Relaxed structures from a DFT study of the fcc Cu(111) / 1 atomic plane of hcp Ru(0001) / fcc Cu(111) junction

They can include metastable forms and reference structures, such as a clean host or a free molecule. Learned potentials proposed many of the starting structures, and made any amorphous part.

The stack (Cu129Ru12), relaxed in r2SCAN under constraints:
141
Lattice="9.2 0 0 -4.6 7.9674 0 0 0 35" pbc="T T F"
Cu 5.308 0.204 6.5
Cu 2.831 0.817 6.5
Cu 0.354 1.43 6.5
Cu 7.077 2.043 6.5
Cu 4.6 2.656 6.5
Cu 2.123 3.269 6.5
Cu -0.354 3.882 6.5
Cu 6.369 4.494 6.5
Cu 3.892 5.107 6.5
Cu 1.415 5.72 6.5
Cu -1.062 6.333 6.5
Cu -3.538 6.946 6.5
Cu 3.185 7.559 6.5
Cu 1.415 0.409 8.551
Cu 8.138 1.021 8.551
Cu 5.662 1.634 8.551
Cu 3.185 2.247 8.551
Cu 0.708 2.86 8.551
Cu -1.769 3.473 8.551
Cu 4.954 4.086 8.551
Cu 2.477 4.699 8.551
Cu 0 5.312 8.551
Cu -2.477 5.925 8.551
Cu 4.246 6.537 8.551
Cu 1.769 7.15 8.551
Cu -0.708 7.763 8.551
Cu 6.717 0.608 10.591
Cu 4.241 1.223 10.59
Cu 1.765 1.834 10.592
Cu -0.71 2.449 10.591
Cu 6.01 3.061 10.587
Cu 3.532 3.674 10.591
Cu 1.055 4.288 10.59
Cu -1.421 4.899 10.596
Cu 5.299 5.51 10.593
Cu 2.825 6.125 10.593
Cu 0.346 6.74 10.593
Cu -2.13 7.349 10.59
Cu 4.592 7.966 10.593
Cu 5.301 0.206 12.649
Cu 2.828 0.807 12.638
Cu 7.073 2.043 12.627
Cu 4.596 2.659 12.634
Cu 2.109 3.267 12.638
Cu -0.358 3.876 12.646
Cu 6.354 4.491 12.645
Cu 1.4 5.719 12.635
Cu -1.071 6.336 12.647
Cu -3.551 6.941 12.63
Cu 3.172 7.556 12.649
Cu 0.349 1.429 12.651
Cu 3.875 5.103 12.653
Cu 1.41 0.385 14.682
Cu 8.108 1.032 14.689
Cu 5.676 1.65 14.681
Cu 3.177 2.245 14.652
Cu 0.712 2.857 14.735
Cu -1.766 3.492 14.68
Cu 4.926 4.082 14.723
Cu 2.429 4.709 14.698
Cu -0.049 5.303 14.69
Cu -2.475 5.903 14.683
Cu 4.256 6.542 14.692
Cu 1.746 7.115 14.703
Cu -0.702 7.771 14.732
Ru -0.066 0.115 16.87
Ru 6.637 0.496 16.876
Ru 4.325 1.411 16.872
Ru 1.869 1.689 16.881
Ru -0.736 2.55 16.878
Ru 6.112 3.169 16.873
Ru 3.334 3.675 16.876
Ru 0.896 4.348 16.917
Ru 5.404 5.497 16.876
Ru 2.962 6.131 16.901
Ru 0.269 6.64 16.907
Ru -2.083 7.233 16.876
Cu 0.723 2.848 19.03
Cu -1.708 3.523 19.046
Cu 4.959 4.088 19.027
Cu -2.398 5.893 19.04
Cu -0.692 7.778 19.025
Cu 1.431 0.37 19.063
Cu 8.124 1.037 19.053
Cu 5.69 1.652 19.062
Cu 3.189 2.26 19.098
Cu 2.427 4.716 19.069
Cu 4.281 6.542 19.064
Cu 1.746 7.104 19.06
Cu 5.327 0.209 21.089
Cu 2.855 0.807 21.105
Cu 0.373 1.429 21.091
Cu 7.104 2.063 21.101
Cu 4.62 2.666 21.109
Cu 2.124 3.274 21.106
Cu -0.324 3.901 21.066
Cu 6.392 4.5 21.081
Cu 3.895 5.105 21.093
Cu 1.417 5.723 21.101
Cu -1.022 6.33 21.061
Cu -3.51 6.933 21.102
Cu 3.198 7.559 21.09
Cu 0.022 0.001 23.14
Cu 6.747 0.622 23.142
Cu 4.269 1.231 23.149
Cu 1.793 1.837 23.146
Cu -0.681 2.458 23.142
Cu 6.038 3.071 23.147
Cu 3.558 3.68 23.149
Cu 1.08 4.296 23.142
Cu -1.391 4.908 23.127
Cu 5.325 5.514 23.142
Cu 2.852 6.134 23.148
Cu 0.372 6.749 23.137
Cu -2.099 7.352 23.145
Cu 1.443 0.417 25.183
Cu 8.166 1.03 25.183
Cu 5.689 1.643 25.183
Cu 3.212 2.256 25.183
Cu 0.735 2.869 25.183
Cu -1.742 3.482 25.183
Cu 4.981 4.095 25.183
Cu 2.504 4.708 25.183
Cu 0.027 5.32 25.183
Cu -2.45 5.933 25.183
Cu 4.273 6.546 25.183
Cu 1.797 7.159 25.183
Cu -0.68 7.772 25.183
Cu 5.335 0.213 27.234
Cu 2.858 0.826 27.234
Cu 0.381 1.439 27.234
Cu 7.104 2.052 27.234
Cu 4.627 2.665 27.234
Cu 2.15 3.277 27.234
Cu -0.327 3.89 27.234
Cu 6.397 4.503 27.234
Cu 3.92 5.116 27.234
Cu 1.443 5.729 27.234
Cu -1.034 6.342 27.234
Cu -3.511 6.955 27.234
Cu 3.212 7.568 27.234

The stack (Cu129Ru12), relaxed in r2SCAN under constraints:
141
Lattice="9.2 0 0 -4.6 7.9674 0 0 0 35" pbc="T T F"
Cu 5.308 0.204 6.5
Cu 2.831 0.817 6.5
Cu 0.354 1.43 6.5
Cu 7.077 2.043 6.5
Cu 4.6 2.656 6.5
Cu 2.123 3.269 6.5
Cu -0.354 3.882 6.5
Cu 6.369 4.494 6.5
Cu 3.892 5.107 6.5
Cu 1.415 5.72 6.5
Cu -1.062 6.333 6.5
Cu -3.538 6.946 6.5
Cu 3.185 7.559 6.5
Cu 1.415 0.409 8.551
Cu 8.138 1.021 8.551
Cu 5.662 1.634 8.551
Cu 3.185 2.247 8.551
Cu 0.708 2.86 8.551
Cu -1.769 3.473 8.551
Cu 4.954 4.086 8.551
Cu 2.477 4.699 8.551
Cu 0 5.312 8.551
Cu -2.477 5.925 8.551
Cu 4.246 6.537 8.551
Cu 1.769 7.15 8.551
Cu -0.708 7.763 8.551
Cu 6.718 0.609 10.599
Cu 4.237 1.22 10.59
Cu 1.761 1.834 10.586
Cu -0.712 2.447 10.599
Cu 6.011 3.056 10.589
Cu 3.531 3.67 10.594
Cu 1.054 4.292 10.59
Cu -1.421 4.898 10.593
Cu 5.302 5.504 10.59
Cu 2.826 6.125 10.589
Cu 0.345 6.742 10.589
Cu -2.131 7.348 10.583
Cu 4.59 7.964 10.595
Cu 2.816 0.808 12.627
Cu 4.599 2.65 12.639
Cu 2.096 3.262 12.635
Cu -0.362 3.87 12.649
Cu 6.358 4.478 12.642
Cu 3.874 5.102 12.642
Cu 1.401 5.731 12.63
Cu -1.072 6.337 12.636
Cu -3.557 6.938 12.621
Cu 5.306 0.211 12.651
Cu 0.331 1.418 12.656
Cu 7.085 2.03 12.652
Cu 3.174 7.571 12.659
Cu 3.159 2.248 14.642
Cu 1.393 0.385 14.66
Cu 5.708 1.636 14.687
Cu 0.667 2.818 14.717
Cu -1.771 3.472 14.684
Cu 4.921 4.074 14.71
Cu 2.429 4.708 14.67
Cu -0.053 5.304 14.68
Cu -2.484 5.902 14.666
Cu 4.247 6.559 14.665
Cu 1.764 7.143 14.689
Cu -0.71 7.777 14.709
Ru 9.047 0.185 16.768
Ru 1.825 1.704 16.847
Ru 2.933 6.145 16.83
Ru -2.138 7.241 16.849
Ru 6.614 0.507 16.893
Ru 4.289 1.403 16.855
Ru -0.778 2.559 16.875
Ru 6.069 3.165 16.858
Ru 3.321 3.68 16.871
Ru 0.903 4.335 16.86
Ru 5.374 5.515 16.851
Ru 0.238 6.681 16.878
Cu 1.351 0.395 19.019
Cu 8.075 1.048 19.048
Cu 0.674 2.865 19.018
Cu 4.897 4.105 19.014
Cu -2.504 5.913 19.048
Cu 4.223 6.575 19.018
Cu -0.761 7.789 19.016
Cu 5.632 1.663 19.059
Cu 3.138 2.258 19.08
Cu -1.802 3.505 19.058
Cu 2.412 4.727 19.052
Cu -0.07 5.32 19.057
Cu 1.717 7.135 19.054
Cu 5.262 0.222 21.093
Cu 2.785 0.825 21.093
Cu 0.317 1.441 21.086
Cu 7.038 2.057 21.111
Cu 4.56 2.677 21.101
Cu 2.077 3.286 21.102
Cu -0.391 3.892 21.097
Cu 6.325 4.506 21.092
Cu 3.849 5.128 21.083
Cu 1.37 5.736 21.11
Cu -1.103 6.351 21.092
Cu -3.581 6.958 21.094
Cu 3.145 7.572 21.089
Cu 9.165 0.014 23.144
Cu 6.687 0.624 23.147
Cu 4.208 1.241 23.146
Cu 1.734 1.852 23.145
Cu -0.739 2.464 23.147
Cu 5.981 3.079 23.149
Cu 3.503 3.694 23.145
Cu -1.451 4.917 23.144
Cu 5.272 5.529 23.143
Cu 2.797 6.143 23.146
Cu 0.315 6.757 23.147
Cu -2.16 7.367 23.145
Cu 1.026 4.305 23.151
Cu 1.389 0.427 25.187
Cu 8.112 1.04 25.187
Cu 5.635 1.652 25.187
Cu 3.158 2.265 25.187
Cu 0.682 2.878 25.187
Cu -1.795 3.491 25.187
Cu 4.928 4.104 25.187
Cu 2.451 4.717 25.187
Cu -0.026 5.33 25.187
Cu -2.503 5.943 25.187
Cu 4.22 6.555 25.187
Cu 1.743 7.168 25.187
Cu -0.734 7.781 25.187
Cu 5.282 0.222 27.238
Cu 2.805 0.835 27.238
Cu 0.328 1.448 27.238
Cu 7.051 2.061 27.238
Cu 4.574 2.674 27.238
Cu 2.097 3.287 27.238
Cu -0.38 3.9 27.238
Cu 6.343 4.512 27.238
Cu 3.866 5.125 27.238
Cu 1.389 5.738 27.238
Cu -1.088 6.351 27.238
Cu -3.565 6.964 27.238
Cu 3.158 7.577 27.238

One of the parted halves (Cu65Ru12), relaxed in r2SCAN with the first 26 atoms held:
77
Lattice="9.2 0 0 -4.6 7.9674 0 0 0 35" pbc="T T F"
Cu 5.308 0.204 6.5
Cu 2.831 0.817 6.5
Cu 0.354 1.43 6.5
Cu 7.077 2.043 6.5
Cu 4.6 2.656 6.5
Cu 2.123 3.269 6.5
Cu -0.354 3.882 6.5
Cu 6.369 4.494 6.5
Cu 3.892 5.107 6.5
Cu 1.415 5.72 6.5
Cu -1.062 6.333 6.5
Cu -3.538 6.946 6.5
Cu 3.185 7.559 6.5
Cu 1.415 0.409 8.551
Cu 8.138 1.021 8.551
Cu 5.662 1.634 8.551
Cu 3.185 2.247 8.551
Cu 0.708 2.86 8.551
Cu -1.769 3.473 8.551
Cu 4.954 4.086 8.551
Cu 2.477 4.699 8.551
Cu 0 5.312 8.551
Cu -2.477 5.925 8.551
Cu 4.246 6.537 8.551
Cu 1.769 7.15 8.551
Cu -0.708 7.763 8.551
Cu 6.718 0.605 10.592
Cu 4.239 1.218 10.591
Cu 1.76 1.831 10.593
Cu -0.715 2.444 10.591
Cu 6.008 3.056 10.594
Cu 3.531 3.667 10.593
Cu 1.058 4.282 10.59
Cu -1.424 4.897 10.593
Cu 5.301 5.507 10.592
Cu 2.821 6.123 10.591
Cu 0.346 6.73 10.591
Cu -2.129 7.349 10.593
Cu 4.594 7.957 10.593
Cu 5.298 0.192 12.63
Cu 2.821 0.817 12.642
Cu 0.338 1.418 12.641
Cu 7.068 2.032 12.644
Cu 4.588 2.648 12.646
Cu 2.112 3.258 12.648
Cu -0.36 3.874 12.629
Cu 6.361 4.489 12.645
Cu 3.881 5.101 12.629
Cu 1.406 5.712 12.644
Cu -1.071 6.327 12.647
Cu -3.541 6.934 12.641
Cu 3.179 7.55 12.647
Cu 1.402 0.4 14.687
Cu 8.133 1.004 14.728
Cu 5.66 1.643 14.688
Cu 3.162 2.234 14.731
Cu 0.683 2.857 14.694
Cu -1.804 3.461 14.688
Cu 4.957 4.057 14.69
Cu 2.493 4.702 14.695
Cu -0.013 5.27 14.695
Cu -2.486 5.926 14.728
Cu 4.234 6.51 14.695
Cu 1.732 7.154 14.699
Cu -0.705 7.762 14.693
Ru 6.677 0.722 16.857
Ru 4.339 1.326 16.856
Ru 1.518 1.834 16.881
Ru -0.871 2.481 16.853
Ru 3.649 3.638 16.854
Ru 1.252 4.275 16.861
Ru -1.517 4.809 16.855
Ru 5.338 5.369 16.856
Ru 2.728 6.29 16.865
Ru 0.235 6.563 16.86
Ru -2.019 7.555 16.868
Ru 4.7 7.765 16.869

One of the parted halves (Cu65Ru12, net moment 1.8 μB), relaxed in r2SCAN with the first 26 atoms held:
77
Lattice="9.2 0 0 -4.6 7.9674 0 0 0 35" pbc="T T F"
Cu 5.308 0.204 6.5
Cu 2.831 0.817 6.5
Cu 0.354 1.43 6.5
Cu 7.077 2.043 6.5
Cu 4.6 2.656 6.5
Cu 2.123 3.269 6.5
Cu -0.354 3.882 6.5
Cu 6.369 4.494 6.5
Cu 3.892 5.107 6.5
Cu 1.415 5.72 6.5
Cu -1.062 6.333 6.5
Cu -3.538 6.946 6.5
Cu 3.185 7.559 6.5
Cu 1.415 0.409 8.551
Cu 8.138 1.021 8.551
Cu 5.662 1.634 8.551
Cu 3.185 2.247 8.551
Cu 0.708 2.86 8.551
Cu -1.769 3.473 8.551
Cu 4.954 4.086 8.551
Cu 2.477 4.699 8.551
Cu 0 5.312 8.551
Cu -2.477 5.925 8.551
Cu 4.246 6.537 8.551
Cu 1.769 7.15 8.551
Cu -0.708 7.763 8.551
Cu 6.719 0.606 10.593
Cu 4.24 1.218 10.592
Cu 1.761 1.831 10.594
Cu -0.713 2.444 10.591
Cu 6.009 3.056 10.595
Cu 3.532 3.668 10.594
Cu 1.059 4.283 10.59
Cu -1.423 4.897 10.593
Cu 5.302 5.509 10.592
Cu 2.822 6.124 10.591
Cu 0.346 6.731 10.591
Cu -2.128 7.349 10.593
Cu 4.595 7.958 10.594
Cu 5.3 0.193 12.63
Cu 2.822 0.817 12.644
Cu 0.341 1.419 12.644
Cu 7.072 2.034 12.644
Cu 4.59 2.646 12.645
Cu 2.112 3.259 12.648
Cu -0.358 3.876 12.629
Cu 6.361 4.491 12.645
Cu 3.882 5.102 12.629
Cu 1.408 5.713 12.642
Cu -1.071 6.329 12.648
Cu -3.541 6.936 12.644
Cu 3.181 7.551 12.649
Cu 1.405 0.401 14.693
Cu 8.14 1.004 14.729
Cu 5.671 1.643 14.683
Cu 3.161 2.233 14.731
Cu 0.68 2.859 14.697
Cu -1.804 3.471 14.686
Cu 4.953 4.052 14.687
Cu 2.488 4.702 14.693
Cu -0.01 5.279 14.695
Cu -2.485 5.931 14.729
Cu 4.238 6.508 14.698
Cu 1.739 7.152 14.697
Cu -0.701 7.767 14.697
Ru 6.681 0.702 16.856
Ru 4.351 1.358 16.855
Ru 1.498 1.834 16.899
Ru -0.893 2.476 16.854
Ru 3.628 3.653 16.853
Ru 1.233 4.279 16.866
Ru -1.493 4.823 16.854
Ru 5.36 5.349 16.859
Ru 2.737 6.276 16.869
Ru 0.248 6.583 16.868
Ru -2.005 7.579 16.888
Ru 4.716 7.744 16.89

One of the parted halves (Cu65), relaxed in r2SCAN with the first 26 atoms held:
65
Lattice="9.2 0 0 -4.6 7.9674 0 0 0 35" pbc="T T F"
Cu 5.293 0.195 25.206
Cu 2.816 0.808 25.206
Cu 0.339 1.421 25.206
Cu 7.062 2.034 25.206
Cu 4.585 2.647 25.206
Cu 2.108 3.26 25.206
Cu -0.369 3.872 25.206
Cu 6.354 4.485 25.206
Cu 3.877 5.098 25.206
Cu 1.4 5.711 25.206
Cu -1.077 6.324 25.206
Cu -3.554 6.937 25.206
Cu 3.169 7.55 25.206
Cu 1.4 0.399 27.257
Cu 8.123 1.012 27.257
Cu 5.646 1.625 27.257
Cu 3.169 2.238 27.257
Cu 0.693 2.851 27.257
Cu -1.784 3.464 27.257
Cu 4.939 4.077 27.257
Cu 2.462 4.69 27.257
Cu -0.015 5.302 27.257
Cu -2.492 5.915 27.257
Cu 4.231 6.528 27.257
Cu 1.754 7.141 27.257
Cu -0.723 7.754 27.257
Cu 5.298 0.186 19.093
Cu 2.819 0.797 19.093
Cu 0.344 1.411 19.094
Cu 7.067 2.024 19.094
Cu 4.589 2.636 19.093
Cu 2.113 3.25 19.094
Cu -0.364 3.863 19.094
Cu 6.359 4.475 19.094
Cu 3.88 5.088 19.092
Cu 1.404 5.701 19.093
Cu -1.072 6.315 19.093
Cu -3.551 6.926 19.093
Cu 3.173 7.54 19.092
Cu 1.404 0.39 21.119
Cu 8.127 1.004 21.119
Cu 5.65 1.616 21.119
Cu 3.173 2.229 21.119
Cu 0.697 2.843 21.119
Cu -1.781 3.455 21.12
Cu 4.942 4.068 21.118
Cu 2.465 4.681 21.119
Cu -0.012 5.294 21.119
Cu -2.488 5.907 21.119
Cu 4.235 6.52 21.119
Cu 1.758 7.133 21.118
Cu -0.719 7.746 21.119
Cu 6.71 0.6 23.163
Cu 4.233 1.212 23.162
Cu 1.756 1.825 23.163
Cu -0.72 2.438 23.163
Cu 6.002 3.051 23.162
Cu 3.525 3.663 23.163
Cu 1.049 4.277 23.163
Cu -1.428 4.89 23.163
Cu 5.294 5.502 23.162
Cu 2.817 6.115 23.162
Cu 0.341 6.728 23.162
Cu -2.136 7.341 23.163
Cu 4.587 7.954 23.163
